Relaxed structures from a DFT study of these cases:
- H2O adsorbed on a full inhibitor layer of aniline (bound by aniline → C6H6N* + ½ H2; 4.5 per nm²) on bare TiN(100)
- the reaction C6H6N* + H2O → aniline + OH* at a full inhibitor layer of aniline (bound by aniline → C6H6N* + ½ H2; 4.5 per nm²) on bare TiN(100)

They can include metastable forms and reference structures, such as a clean host or a free molecule. Learned potentials proposed many of the starting structures, and made any amorphous part.

A slab (C48H50N88OTi80), relaxed in r2SCAN+rVV10 with the first 80 atoms held:
267
Lattice="13.3585 0 0 0 13.3585 0 0 0 27.5" pbc="T T F"
N 0 0 6
N 6.679 0 6
Ti 4.676 0.668 6
Ti 11.355 0.668 6
N 2.672 1.336 6
N 9.351 1.336 6
Ti 0.668 2.004 6
Ti 7.347 2.004 6
N 5.343 2.672 6
N 12.023 2.672 6
Ti 3.34 3.34 6
Ti 10.019 3.34 6
N 1.336 4.008 6
N 8.015 4.008 6
Ti 6.011 4.676 6
Ti 12.691 4.676 6
N 4.008 5.343 6
N 10.687 5.343 6
Ti 2.004 6.011 6
Ti 8.683 6.011 6
N 0 6.679 6
N 6.679 6.679 6
Ti 4.676 7.347 6
Ti 11.355 7.347 6
N 2.672 8.015 6
N 9.351 8.015 6
Ti 0.668 8.683 6
Ti 7.347 8.683 6
N 5.343 9.351 6
N 12.023 9.351 6
Ti 3.34 10.019 6
Ti 10.019 10.019 6
N 1.336 10.687 6
N 8.015 10.687 6
Ti 6.011 11.355 6
Ti 12.691 11.355 6
N 4.008 12.023 6
N 10.687 12.023 6
Ti 2.004 12.691 6
Ti 8.683 12.691 6
Ti 0 0 8.112
Ti 6.679 0 8.112
N 4.676 0.668 8.112
N 11.355 0.668 8.112
Ti 2.672 1.336 8.112
Ti 9.351 1.336 8.112
N 0.668 2.004 8.112
N 7.347 2.004 8.112
Ti 5.343 2.672 8.112
Ti 12.023 2.672 8.112
N 3.34 3.34 8.112
N 10.019 3.34 8.112
Ti 1.336 4.008 8.112
Ti 8.015 4.008 8.112
N 6.011 4.676 8.112
N 12.691 4.676 8.112
Ti 4.008 5.343 8.112
Ti 10.687 5.343 8.112
N 2.004 6.011 8.112
N 8.683 6.011 8.112
Ti 0 6.679 8.112
Ti 6.679 6.679 8.112
N 4.676 7.347 8.112
N 11.355 7.347 8.112
Ti 2.672 8.015 8.112
Ti 9.351 8.015 8.112
N 0.668 8.683 8.112
N 7.347 8.683 8.112
Ti 5.343 9.351 8.112
Ti 12.023 9.351 8.112
N 3.34 10.019 8.112
N 10.019 10.019 8.112
Ti 1.336 10.687 8.112
Ti 8.015 10.687 8.112
N 6.011 11.355 8.112
N 12.691 11.355 8.112
Ti 4.008 12.023 8.112
Ti 10.687 12.023 8.112
N 2.004 12.691 8.112
N 8.683 12.691 8.112
Ti 11.382 0.65 10.219
Ti 4.702 0.651 10.219
N 2.677 1.328 10.238
N 9.358 1.328 10.235
Ti 0.67 2.005 10.23
Ti 7.351 2.006 10.225
N 5.337 2.676 10.239
N 12.018 2.678 10.241
Ti 3.31 3.352 10.22
Ti 9.991 3.353 10.22
Ti 6.054 4.68 10.227
Ti 12.735 4.687 10.23
N 4.009 5.346 10.25
N 10.687 5.343 10.247
Ti 1.962 6.002 10.22
Ti 8.642 6.004 10.225
Ti 4.704 7.347 10.236
Ti 11.382 7.33 10.218
N 2.679 8.008 10.239
N 9.354 8.01 10.238
Ti 0.672 8.685 10.232
Ti 7.336 8.688 10.236
N 5.337 9.357 10.241
N 12.018 9.357 10.24
Ti 3.325 10.028 10.222
Ti 9.993 10.033 10.226
Ti 6.046 11.349 10.24
Ti 12.732 11.366 10.228
N 4.006 12.023 10.247
N 10.685 12.023 10.248
Ti 1.958 12.681 10.221
Ti 8.638 12.685 10.222
N 6.675 0.002 10.259
N 13.356 0.006 10.258
N 1.339 4.002 10.254
N 8.019 4.003 10.254
N -0.001 6.686 10.258
N 6.677 6.683 10.26
N 1.34 10.68 10.253
N 8.017 10.682 10.258
Ti 2.664 1.341 12.223
Ti 9.345 1.337 12.22
Ti 5.352 2.665 12.222
Ti 12.031 2.665 12.224
Ti 4.001 5.343 12.237
Ti 10.678 5.347 12.237
Ti 2.662 8.017 12.228
Ti 9.348 8.023 12.221
Ti 12.031 9.344 12.224
Ti 4 12.028 12.236
Ti 10.681 12.024 12.238
N 4.643 0.669 12.324
N 11.326 0.669 12.325
N 0.671 2.007 12.33
N 7.353 2.005 12.317
N 3.36 3.33 12.336
N 10.042 3.33 12.334
N 6.006 4.667 12.337
N 12.684 4.679 12.34
N 2.015 6.015 12.324
N 8.697 6.014 12.334
N 4.652 7.335 12.346
N 11.326 7.348 12.326
N 0.671 8.685 12.329
N 7.365 8.678 12.313
Ti 5.339 9.344 12.318
N 3.346 10.015 12.317
N 10.039 10.014 12.346
N 6.003 11.371 12.346
N 12.685 11.359 12.34
N 2.013 12.696 12.325
N 8.695 12.697 12.33
Ti 6.647 0.002 12.519
Ti 1.369 4.002 12.535
Ti 8.053 3.989 12.532
Ti 6.662 6.647 12.475
Ti 13.33 6.669 12.517
Ti 1.367 10.681 12.542
Ti 8.046 10.687 12.498
Ti 13.33 13.35 12.52
H 9.579 1.734 14.446
H 9.564 8.503 14.444
O 5.454 9.24 14.423
N 13.269 0.186 14.488
N 6.587 0.265 14.484
H 2.836 1.758 14.473
N 8.116 4.003 14.494
N 1.424 4.054 14.496
N 6.646 6.798 14.513
N 13.27 6.865 14.485
H 5.795 8.304 14.545
H 2.892 8.465 14.453
N 1.419 10.71 14.502
N 8.029 10.721 14.504
H 5.118 4.581 14.613
H 11.818 4.61 14.616
H 11.812 11.293 14.616
H 4.952 11.512 14.597
H 6.207 9.814 14.68
H 0.474 0.988 14.767
H 7.186 1.044 14.751
H 1.035 4.945 14.802
H 7.689 4.872 14.81
H 7.439 7.354 14.839
H 0.477 7.666 14.764
H 1.023 11.594 14.821
H 7.675 11.622 14.825
C 9.197 2.027 15.423
C 2.453 2.061 15.447
C 2.473 8.719 15.425
C 9.166 8.766 15.423
C 5.111 12.012 15.547
C 8.475 3.229 15.564
C 1.75 3.275 15.574
C 5.211 5.105 15.56
C 11.889 5.159 15.551
C 6.001 6.264 15.629
C 12.631 6.355 15.593
C 1.747 9.916 15.571
C 8.428 9.956 15.575
C 11.889 11.836 15.553
C 12.636 13.03 15.597
C 5.93 13.152 15.596
H 10.085 7.067 16.346
H 10.072 0.314 16.357
H 3.311 0.353 16.402
H 3.377 7.017 16.354
C 9.534 1.24 16.514
C 2.776 1.282 16.547
C 2.813 7.929 16.512
C 9.524 7.978 16.509
H 4.11 3.625 16.64
H 4.022 10.533 16.636
H 10.841 3.661 16.659
C 4.662 4.552 16.71
C 11.359 4.609 16.711
H 10.836 10.341 16.658
C 11.361 11.285 16.712
C 4.59 11.45 16.705
C 12.772 0.31 16.847
C 12.761 6.999 16.841
C 6.115 0.407 16.853
H 13.314 1.247 16.899
H 6.704 1.314 16.911
C 8.142 3.617 16.882
C 1.408 3.677 16.885
C 6.16 6.876 16.887
H 13.304 7.936 16.891
C 1.392 10.288 16.887
C 8.089 10.329 16.895
H 7.604 4.546 17.032
H 0.885 4.617 17.023
H 6.741 7.788 16.958
H 0.851 11.216 17.04
H 7.532 11.248 17.051
C 9.194 1.643 17.8
C 2.428 1.698 17.827
C 2.453 8.315 17.798
C 9.177 8.366 17.798
C 4.844 5.155 17.948
C 11.518 5.244 17.938
C 11.528 11.914 17.941
C 4.817 12.044 17.942
C 8.504 2.842 17.97
C 1.746 2.904 17.981
C 5.592 6.327 18.025
C 12.22 6.447 17.989
C 1.747 9.505 17.972
C 8.465 9.551 17.977
C 12.233 13.114 17.995
C 5.569 13.216 17.999
H 9.462 1.027 18.649
H 2.723 7.697 18.645
H 9.459 7.75 18.643
H 2.684 1.086 18.683
H 4.411 4.712 18.836
H 11.104 4.802 18.835
H 11.114 11.47 18.839
H 4.409 11.598 18.841
H 12.365 0.271 18.94
H 5.738 0.352 18.95
H 12.347 6.967 18.932
H 8.233 3.178 18.965
H 1.469 3.25 18.971
H 5.737 6.824 18.978
H 1.463 9.828 18.967
H 8.19 9.875 18.975

A slab (C48H50N88OTi80), relaxed in r2SCAN+rVV10 with the first 80 atoms held:
267
Lattice="13.3585 0 0 0 13.3585 0 0 0 27.5" pbc="T T F"
N 0 0 6
N 6.679 0 6
Ti 4.676 0.668 6
Ti 11.355 0.668 6
N 2.672 1.336 6
N 9.351 1.336 6
Ti 0.668 2.004 6
Ti 7.347 2.004 6
N 5.343 2.672 6
N 12.023 2.672 6
Ti 3.34 3.34 6
Ti 10.019 3.34 6
N 1.336 4.008 6
N 8.015 4.008 6
Ti 6.011 4.676 6
Ti 12.691 4.676 6
N 4.008 5.343 6
N 10.687 5.343 6
Ti 2.004 6.011 6
Ti 8.683 6.011 6
N 0 6.679 6
N 6.679 6.679 6
Ti 4.676 7.347 6
Ti 11.355 7.347 6
N 2.672 8.015 6
N 9.351 8.015 6
Ti 0.668 8.683 6
Ti 7.347 8.683 6
N 5.343 9.351 6
N 12.023 9.351 6
Ti 3.34 10.019 6
Ti 10.019 10.019 6
N 1.336 10.687 6
N 8.015 10.687 6
Ti 6.011 11.355 6
Ti 12.691 11.355 6
N 4.008 12.023 6
N 10.687 12.023 6
Ti 2.004 12.691 6
Ti 8.683 12.691 6
Ti 0 0 8.112
Ti 6.679 0 8.112
N 4.676 0.668 8.112
N 11.355 0.668 8.112
Ti 2.672 1.336 8.112
Ti 9.351 1.336 8.112
N 0.668 2.004 8.112
N 7.347 2.004 8.112
Ti 5.343 2.672 8.112
Ti 12.023 2.672 8.112
N 3.34 3.34 8.112
N 10.019 3.34 8.112
Ti 1.336 4.008 8.112
Ti 8.015 4.008 8.112
N 6.011 4.676 8.112
N 12.691 4.676 8.112
Ti 4.008 5.343 8.112
Ti 10.687 5.343 8.112
N 2.004 6.011 8.112
N 8.683 6.011 8.112
Ti 0 6.679 8.112
Ti 6.679 6.679 8.112
N 4.676 7.347 8.112
N 11.355 7.347 8.112
Ti 2.672 8.015 8.112
Ti 9.351 8.015 8.112
N 0.668 8.683 8.112
N 7.347 8.683 8.112
Ti 5.343 9.351 8.112
Ti 12.023 9.351 8.112
N 3.34 10.019 8.112
N 10.019 10.019 8.112
Ti 1.336 10.687 8.112
Ti 8.015 10.687 8.112
N 6.011 11.355 8.112
N 12.691 11.355 8.112
Ti 4.008 12.023 8.112
Ti 10.687 12.023 8.112
N 2.004 12.691 8.112
N 8.683 12.691 8.112
Ti 4.702 0.649 10.221
Ti 11.383 0.65 10.219
N 2.677 1.327 10.237
N 9.359 1.329 10.235
Ti 0.67 2.003 10.232
Ti 7.351 2.007 10.225
N 5.338 2.675 10.239
N 12.018 2.678 10.241
Ti 3.31 3.35 10.219
Ti 9.992 3.355 10.219
Ti 6.055 4.68 10.228
Ti 12.735 4.687 10.231
N 4.009 5.345 10.248
N 10.687 5.344 10.247
Ti 1.961 6 10.219
Ti 8.641 6.006 10.225
Ti 4.707 7.343 10.226
Ti 11.38 7.33 10.219
N 2.679 8.008 10.232
N 9.351 8.01 10.239
Ti 0.671 8.684 10.229
Ti 7.332 8.693 10.245
N 5.337 9.357 10.248
N 12.017 9.357 10.239
Ti 3.332 10.03 10.23
Ti 9.99 10.032 10.221
Ti 6.049 11.352 10.236
Ti 12.732 11.366 10.229
N 10.685 12.023 10.247
Ti 1.959 12.681 10.222
Ti 8.637 12.683 10.22
N 6.676 0.004 10.259
N 13.357 0.005 10.259
N 1.338 4 10.254
N 8.019 4.003 10.254
N 6.678 6.685 10.262
N 13.357 6.685 10.258
N 1.342 10.679 10.255
N 8.016 10.682 10.257
N 4.007 12.023 10.251
Ti 2.663 1.341 12.224
Ti 9.348 1.339 12.219
Ti 5.352 2.665 12.221
Ti 12.031 2.665 12.224
Ti 4 5.337 12.232
Ti 10.678 5.348 12.236
Ti 2.667 8.014 12.21
Ti 9.342 8.025 12.225
Ti 12.031 9.343 12.221
Ti 4.001 12.028 12.241
Ti 10.682 12.025 12.236
N 4.645 0.668 12.326
N 11.326 0.668 12.326
N 0.67 2.005 12.331
N 7.355 2.008 12.315
N 3.36 3.329 12.336
N 10.042 3.331 12.333
N 6.006 4.668 12.34
N 12.683 4.68 12.344
N 2.016 6.014 12.324
N 8.695 6.016 12.332
N 4.651 7.326 12.322
N 11.324 7.349 12.323
N 0.67 8.683 12.326
N 7.358 8.685 12.338
Ti 5.345 9.352 12.329
N 3.347 10.011 12.332
N 10.042 10.012 12.332
N 6.007 11.373 12.346
N 12.683 11.357 12.343
N 2.014 12.694 12.327
N 8.696 12.701 12.321
Ti 6.653 0.004 12.521
Ti 1.368 4.003 12.533
Ti 8.053 3.992 12.533
Ti 6.658 6.649 12.473
Ti 13.329 6.669 12.514
Ti 1.367 10.675 12.524
Ti 8.052 10.691 12.533
Ti 13.33 13.346 12.523
H 9.624 8.507 14.429
O 5.329 9.171 14.439
N 13.269 0.176 14.492
N 6.614 0.289 14.481
H 9.572 1.74 14.453
H 2.845 1.762 14.456
N 8.127 4.02 14.495
N 1.429 4.055 14.497
N 6.637 6.821 14.516
N 13.257 6.883 14.486
H 2.58 8.272 14.461
N 1.419 10.709 14.502
N 8.143 10.758 14.496
H 5.141 4.58 14.61
H 11.843 4.61 14.636
H 5.771 8.272 14.556
H 11.838 11.265 14.637
H 7.186 1.094 14.726
H 5.175 11.428 14.663
H 0.464 0.986 14.767
H 1.039 4.942 14.812
H 7.709 4.895 14.808
H 7.419 7.393 14.843
H 0.418 7.717 14.75
H 1.042 11.605 14.81
H 7.728 11.63 14.823
H 4.478 9.128 14.907
C 9.203 2.044 15.432
C 2.458 2.054 15.431
C 9.194 8.755 15.399
C 2.408 8.692 15.451
C 1.757 3.268 15.569
C 8.493 3.253 15.57
C 5.218 5.108 15.556
C 11.914 5.161 15.57
C 5.992 6.278 15.628
C 12.639 6.368 15.603
C 1.773 9.947 15.578
C 8.468 9.955 15.552
C 11.915 11.813 15.572
C 5.228 11.992 15.586
C 12.643 13.019 15.606
C 5.976 13.181 15.607
H 10.069 7.031 16.319
H 3.314 0.334 16.369
H 10.061 0.325 16.371
H 3.255 6.967 16.403
C 2.779 1.262 16.523
C 9.534 1.258 16.525
C 9.515 7.947 16.482
H 4.129 3.615 16.632
C 2.783 7.932 16.553
H 10.887 3.657 16.688
C 4.668 4.55 16.704
C 11.396 4.61 16.733
H 10.881 10.313 16.69
H 4.176 10.518 16.729
C 11.397 11.262 16.736
C 6.111 0.494 16.839
C 12.769 7.019 16.847
C 4.702 11.464 16.755
C 12.771 0.311 16.85
H 13.298 1.257 16.893
H 6.656 1.43 16.872
C 1.419 3.659 16.884
C 8.171 3.653 16.886
C 6.129 6.898 16.884
H 13.299 7.964 16.893
C 8.105 10.312 16.871
C 1.52 10.388 16.899
H 0.899 4.599 17.032
H 7.643 4.59 17.033
H 6.695 7.819 16.955
H 7.563 11.239 17.028
H 1.029 11.345 17.042
C 2.432 1.667 17.807
C 9.2 1.67 17.81
C 9.145 8.32 17.769
C 2.54 8.401 17.837
C 4.834 5.159 17.942
C 8.446 9.514 17.948
C 1.756 2.875 17.973
C 8.527 2.879 17.976
C 11.55 5.255 17.956
C 5.562 6.343 18.02
C 12.236 6.467 17.999
C 1.895 9.629 17.992
C 11.557 11.903 17.96
C 4.866 12.119 17.97
C 12.243 13.115 18.003
C 5.569 13.323 17.997
H 9.399 7.689 18.611
H 2.686 1.047 18.657
H 9.462 1.054 18.661
H 2.832 7.81 18.696
H 4.401 4.711 18.828
H 12.367 0.283 18.944
H 5.697 0.501 18.931
H 11.142 4.814 18.858
H 12.358 6.993 18.94
H 8.154 9.827 18.945
H 11.151 11.461 18.862
H 4.454 11.695 18.878
H 1.481 3.212 18.967
H 8.263 3.222 18.971
H 5.694 6.844 18.973
H 1.682 10.006 18.987

A slab (C42H43N87OTi80), relaxed in r2SCAN+rVV10 with the first 80 atoms held:
253
Lattice="13.3585 0 0 0 13.3585 0 0 0 27.5" pbc="T T F"
N 0 0 6
N 6.679 0 6
Ti 4.676 0.668 6
Ti 11.355 0.668 6
N 2.672 1.336 6
N 9.351 1.336 6
Ti 0.668 2.004 6
Ti 7.347 2.004 6
N 5.343 2.672 6
N 12.023 2.672 6
Ti 3.34 3.34 6
Ti 10.019 3.34 6
N 1.336 4.008 6
N 8.015 4.008 6
Ti 6.011 4.676 6
Ti 12.691 4.676 6
N 4.008 5.343 6
N 10.687 5.343 6
Ti 2.004 6.011 6
Ti 8.683 6.011 6
N 0 6.679 6
N 6.679 6.679 6
Ti 4.676 7.347 6
Ti 11.355 7.347 6
N 2.672 8.015 6
N 9.351 8.015 6
Ti 0.668 8.683 6
Ti 7.347 8.683 6
N 5.343 9.351 6
N 12.023 9.351 6
Ti 3.34 10.019 6
Ti 10.019 10.019 6
N 1.336 10.687 6
N 8.015 10.687 6
Ti 6.011 11.355 6
Ti 12.691 11.355 6
N 4.008 12.023 6
N 10.687 12.023 6
Ti 2.004 12.691 6
Ti 8.683 12.691 6
Ti 0 0 8.112
Ti 6.679 0 8.112
N 4.676 0.668 8.112
N 11.355 0.668 8.112
Ti 2.672 1.336 8.112
Ti 9.351 1.336 8.112
N 0.668 2.004 8.112
N 7.347 2.004 8.112
Ti 5.343 2.672 8.112
Ti 12.023 2.672 8.112
N 3.34 3.34 8.112
N 10.019 3.34 8.112
Ti 1.336 4.008 8.112
Ti 8.015 4.008 8.112
N 6.011 4.676 8.112
N 12.691 4.676 8.112
Ti 4.008 5.343 8.112
Ti 10.687 5.343 8.112
N 2.004 6.011 8.112
N 8.683 6.011 8.112
Ti 0 6.679 8.112
Ti 6.679 6.679 8.112
N 4.676 7.347 8.112
N 11.355 7.347 8.112
Ti 2.672 8.015 8.112
Ti 9.351 8.015 8.112
N 0.668 8.683 8.112
N 7.347 8.683 8.112
Ti 5.343 9.351 8.112
Ti 12.023 9.351 8.112
N 3.34 10.019 8.112
N 10.019 10.019 8.112
Ti 1.336 10.687 8.112
Ti 8.015 10.687 8.112
N 6.011 11.355 8.112
N 12.691 11.355 8.112
Ti 4.008 12.023 8.112
Ti 10.687 12.023 8.112
N 2.004 12.691 8.112
N 8.683 12.691 8.112
Ti 11.382 0.647 10.224
Ti 4.709 0.651 10.225
N 2.679 1.328 10.244
N 9.359 1.335 10.237
Ti 0.672 2.007 10.233
Ti 7.347 2.002 10.228
N 5.337 2.679 10.241
N 12.016 2.676 10.243
Ti 3.309 3.35 10.228
Ti 9.988 3.35 10.228
Ti 6.052 4.688 10.231
Ti 12.731 4.682 10.225
Ti 1.969 6.003 10.223
Ti 8.651 6.001 10.222
Ti 11.381 7.325 10.21
Ti 4.699 7.363 10.232
N 2.677 8.009 10.246
N 9.351 8.012 10.249
Ti 0.675 8.694 10.227
Ti 7.313 8.665 10.22
N 12.026 9.356 10.232
Ti 3.347 10.02 10.228
Ti 10.024 10.03 10.236
N 8.016 10.681 10.241
Ti 6.015 11.348 10.229
Ti 12.726 11.374 10.22
N 4 12.026 10.242
N 10.683 12.025 10.24
Ti 1.964 12.682 10.226
Ti 8.643 12.712 10.217
N 0.002 0.009 10.259
N 1.338 4.002 10.253
N 8.016 4.001 10.256
N 10.687 5.339 10.253
N 4.009 5.35 10.254
N 0.001 6.687 10.252
N 6.676 6.678 10.259
N 5.341 9.354 10.264
N 1.346 10.683 10.252
N 6.676 13.357 10.254
Ti 2.662 1.344 12.235
Ti 9.341 1.328 12.232
Ti 5.353 2.66 12.225
Ti 12.03 2.667 12.228
Ti 3.997 5.337 12.239
Ti 9.369 8.027 12.229
Ti 12.025 9.349 12.216
Ti 8.025 10.695 12.23
Ti 4.012 12.029 12.239
Ti 10.677 12.024 12.24
N 4.658 0.669 12.341
N 11.332 0.67 12.335
N 0.668 2.004 12.343
N 7.346 1.989 12.322
N 3.356 3.338 12.349
N 10.035 3.332 12.343
N 6.001 4.672 12.332
N 12.678 4.676 12.328
Ti 10.681 5.344 12.257
N 2.009 6.022 12.33
N 8.706 6.012 12.328
N 4.656 7.34 12.333
N 11.329 7.353 12.292
Ti 2.659 8.028 12.254
N 0.673 8.692 12.306
N 7.374 8.687 12.319
N 3.351 10.025 12.299
N 6.018 11.357 12.324
N 12.688 11.358 12.309
N 2.013 12.699 12.339
N 8.69 12.687 12.346
N 10.023 10.017 12.393
Ti 1.354 4.008 12.526
Ti 8.041 3.986 12.526
Ti 6.675 6.654 12.477
Ti 13.345 6.669 12.466
Ti 1.355 10.696 12.514
Ti 13.331 13.353 12.511
Ti 5.358 9.345 12.567
Ti 6.658 13.352 12.575
H 11.421 11.456 14.286
N 13.13 6.873 14.425
H 3.142 8.693 14.36
O 5.381 9.367 14.383
N 6.602 0.079 14.523
N 13.258 0.056 14.511
H 9.691 1.898 14.457
H 2.908 1.969 14.514
N 7.968 3.944 14.479
N 1.312 4.118 14.486
N 6.704 6.757 14.481
N 1.33 10.618 14.475
H 4.643 11.575 14.481
H 5.109 4.611 14.633
H 7.301 7.537 14.746
H 0.229 7.735 14.712
H 7.525 4.807 14.791
H 0.88 5.004 14.764
H 0.58 0.707 14.901
H 7.333 0.703 14.864
H 0.852 11.421 14.876
H 5.265 8.665 15.032
H 12.098 4.544 15.112
C 11.97 6.69 15.149
C 2.401 8.555 15.148
C 11.518 11.886 15.278
C 9.189 2.068 15.409
C 11.513 5.395 15.444
H 11.569 8.791 15.42
C 1.489 9.605 15.384
C 4.824 12.041 15.444
C 2.428 2.196 15.465
C 8.293 3.146 15.538
C 5.161 5.2 15.545
C 12.51 12.861 15.517
C 1.613 3.341 15.568
C 5.981 6.349 15.573
C 11.222 7.782 15.633
C 5.853 12.984 15.587
H 3.239 6.709 15.83
C 2.53 7.499 16.038
H 10.008 10.6 16.07
C 10.432 5.211 16.295
C 10.769 11.334 16.309
H 10.311 0.534 16.369
C 10.102 7.581 16.426
H 3.385 10.787 16.4
H 3.416 0.587 16.46
C 9.608 1.339 16.511
C 4.143 11.546 16.546
C 2.771 1.445 16.579
H 10.177 4.208 16.602
C 0.754 9.567 16.586
H 3.957 3.829 16.655
C 4.533 4.743 16.695
C 7.812 3.424 16.838
C 9.708 6.291 16.779
C 6.074 7.045 16.801
H 6.693 7.937 16.848
H 9.553 8.437 16.804
H 0.064 10.375 16.804
C 6.127 0.087 16.89
C 1.142 3.679 16.857
C 12.729 13.218 16.868
H 6.902 0.828 17.025
H 7.121 4.246 16.972
H 0.514 4.557 16.963
H 0.131 0.599 17.093
C 1.764 7.455 17.195
H 8.858 6.132 17.431
C 0.89 8.507 17.467
C 11 11.702 17.628
C 9.157 1.656 17.786
C 2.309 1.804 17.841
C 4.442 11.995 17.827
C 8.252 2.706 17.935
C 4.654 5.431 17.898
H 1.868 6.626 17.883
C 5.42 6.594 17.935
C 11.999 12.64 17.892
C 1.49 2.926 17.965
C 5.437 12.957 17.985
H 0.295 8.497 18.373
H 10.419 11.268 18.432
H 9.501 1.088 18.641
H 2.587 1.216 18.707
H 3.908 11.599 18.682
H 4.158 5.064 18.787
H 7.879 2.968 18.919
H 1.118 3.22 18.941
H 5.515 7.154 18.858
H 12.204 12.939 18.914
H 5.683 13.333 18.973
